Relaxed surfaces of SrNi2Si2N (I4/mmm)

Miller indices refer to the conventional cell with roughly a = 3.8 Å, c = 11.9 Å. A slab's termination, or an adsorbate's site, needn't be the most stable one. Unless it was free, the lattice is the bulk crystal's, which may come from another functional.

A (112) slab (4 N, 8 Ni, 8 Si and 4 Sr atoms), relaxed in RPBE:
24
Lattice="5.5346 0 0 0 6.5713 0 0 0 24.4014" pbc="T T F"
Si 0 3.72 7.836
N 0 5.343 8.397
Sr 2.767 5.42 8.374
Ni 1.363 2.136 8.582
Ni 4.171 2.136 8.582
Si 0 0.37 9.1
Si 2.767 2.697 10.234
Ni 1.374 0.955 10.908
Ni 4.16 0.955 10.908
N 2.767 4.298 10.93
Sr 0 4.299 11.004
Si 2.767 5.864 11.701
Si 0 1.451 12.701
Sr 2.767 3.016 13.397
N 0 3.018 13.471
Ni 1.393 6.361 13.493
Ni 4.142 6.361 13.493
Si 0 4.619 14.167
Si 2.767 0.375 15.301
Ni 1.404 5.179 15.819
Ni 4.131 5.179 15.819
Sr 0 1.896 16.027
N 2.767 1.973 16.005
Si 2.767 3.595 16.565

A (112) slab with C added as an adsorbate (1 C, 8 N, 16 Ni, 16 Si and 8 Sr atoms), relaxed in RPBE with the first 24 atoms held:
49
Lattice="5.5346 6.5713 0 -5.5346 6.5713 0 0 0 24.4014" pbc="T T F"
Si 0 3.72 6.586
Si 0 10.291 6.586
N 0 5.343 7.147
Sr -2.767 5.42 7.124
Sr 2.767 5.42 7.124
N 0 11.914 7.147
Ni -1.363 2.136 7.332
Ni 1.363 2.136 7.332
Ni -1.363 8.708 7.332
Ni 1.363 8.708 7.332
Si 0 0.37 7.85
Si 0 6.941 7.85
Si -2.767 9.268 8.984
Si 2.767 9.268 8.984
N -2.767 4.298 9.68
N 2.767 4.298 9.68
Ni -4.16 7.526 9.658
Ni -1.374 7.526 9.658
Ni 1.374 7.526 9.658
Ni 4.16 7.526 9.658
Sr 0 4.299 9.754
Sr 0 10.871 9.754
Si -2.767 5.864 10.451
Si 2.767 5.864 10.451
Si 0 1.519 11.469
Si 0 7.975 11.475
Ni -4.194 6.363 12.207
Ni 4.194 6.363 12.207
Sr -2.761 9.59 12.162
N 0 9.568 12.196
Sr 2.761 9.59 12.162
N 0 3.078 12.295
Ni -1.47 6.363 12.253
Ni 1.47 6.363 12.253
Si 0 4.719 12.944
Si 0 11.15 12.874
Si -2.902 6.963 14.02
Si 2.902 6.963 14.02
Ni -1.722 5.13 14.592
Ni 1.722 5.13 14.592
Ni -4.284 5.219 14.587
Ni 4.284 5.219 14.587
Sr 0 8.051 14.804
N -2.732 8.527 14.762
N 2.732 8.527 14.762
Sr 0 2.121 14.87
C 0 5.036 14.949
Si -2.454 10.107 15.359
Si 2.454 10.107 15.359

A (112) slab (8 N, 16 Ni, 16 Si and 8 Sr atoms), relaxed in RPBE with the first 24 atoms held:
48
Lattice="5.5346 6.5713 0 -5.5346 6.5713 0 0 0 24.4014" pbc="T T F"
Si 0 3.72 6.586
Si 0 10.291 6.586
N 0 5.343 7.147
Sr -2.767 5.42 7.124
Sr 2.767 5.42 7.124
N 0 11.914 7.147
Ni -1.363 2.136 7.332
Ni 1.363 2.136 7.332
Ni -1.363 8.708 7.332
Ni 1.363 8.708 7.332
Si 0 0.37 7.85
Si 0 6.941 7.85
Si -2.767 9.268 8.984
Si 2.767 9.268 8.984
N -2.767 4.298 9.68
N 2.767 4.298 9.68
Ni -4.16 7.526 9.658
Ni -1.374 7.526 9.658
Ni 1.374 7.526 9.658
Ni 4.16 7.526 9.658
Sr 0 4.299 9.754
Sr 0 10.871 9.754
Si -2.767 5.864 10.451
Si 2.767 5.864 10.451
Si 0 1.455 11.451
Si 0 8.027 11.451
Sr -2.764 9.591 12.147
Sr 2.764 9.591 12.147
N 0 3.021 12.223
Ni -4.139 6.366 12.242
Ni -1.393 6.365 12.242
Ni 1.393 6.365 12.242
Ni 4.139 6.366 12.242
N 0 9.593 12.224
Si 0 4.621 12.92
Si 0 11.196 12.921
Si -2.766 6.955 14.052
Si 2.766 6.955 14.052
Ni -4.128 5.19 14.569
Ni -1.404 5.189 14.569
Ni 1.404 5.189 14.569
Ni 4.128 5.19 14.569
N -2.766 8.557 14.749
N 2.766 8.557 14.749
Sr 0 1.895 14.78
Sr 0 8.48 14.784
Si -2.767 3.605 15.315
Si 2.767 3.605 15.315

A (112) slab with O added as an adsorbate (8 N, 16 Ni, 1 O, 16 Si and 8 Sr atoms), relaxed in RPBE with the first 24 atoms held:
49
Lattice="5.5346 6.5713 0 -5.5346 6.5713 0 0 0 24.4014" pbc="T T F"
Si 0 3.72 6.586
Si 0 10.291 6.586
N 0 5.343 7.147
Sr -2.767 5.42 7.124
Sr 2.767 5.42 7.124
N 0 11.914 7.147
Ni -1.363 2.136 7.332
Ni 1.363 2.136 7.332
Ni -1.363 8.708 7.332
Ni 1.363 8.708 7.332
Si 0 0.37 7.85
Si 0 6.941 7.85
Si -2.767 9.268 8.984
Si 2.767 9.268 8.984
N -2.767 4.298 9.68
N 2.767 4.298 9.68
Ni -4.16 7.526 9.658
Ni -1.374 7.526 9.658
Ni 1.374 7.526 9.658
Ni 4.16 7.526 9.658
Sr 0 4.299 9.754
Sr 0 10.871 9.754
Si -2.767 5.864 10.451
Si 2.767 5.864 10.451
Si 0.001 1.465 11.447
Si -0.006 8.048 11.46
Sr 2.763 9.572 12.142
N -0.011 3.034 12.206
Ni -4.12 6.395 12.219
Ni -1.393 6.385 12.229
Ni 1.376 6.362 12.232
Ni 4.149 6.357 12.247
Sr -2.765 9.63 12.17
N -0.002 9.616 12.226
Si -0.002 4.63 12.9
Si 0.036 11.23 12.883
Si 2.765 6.924 14.031
Si -2.751 6.998 14.031
Ni -4.051 5.197 14.497
Ni -1.408 5.204 14.528
Ni 1.43 5.168 14.568
Ni 4.214 5.224 14.613
N 2.783 8.516 14.75
N -2.811 8.594 14.698
Sr 0.007 1.892 14.776
Sr -0.038 8.633 14.956
Si -2.728 3.589 15.265
Si 2.684 3.563 15.483
O -1.349 10.431 16.12
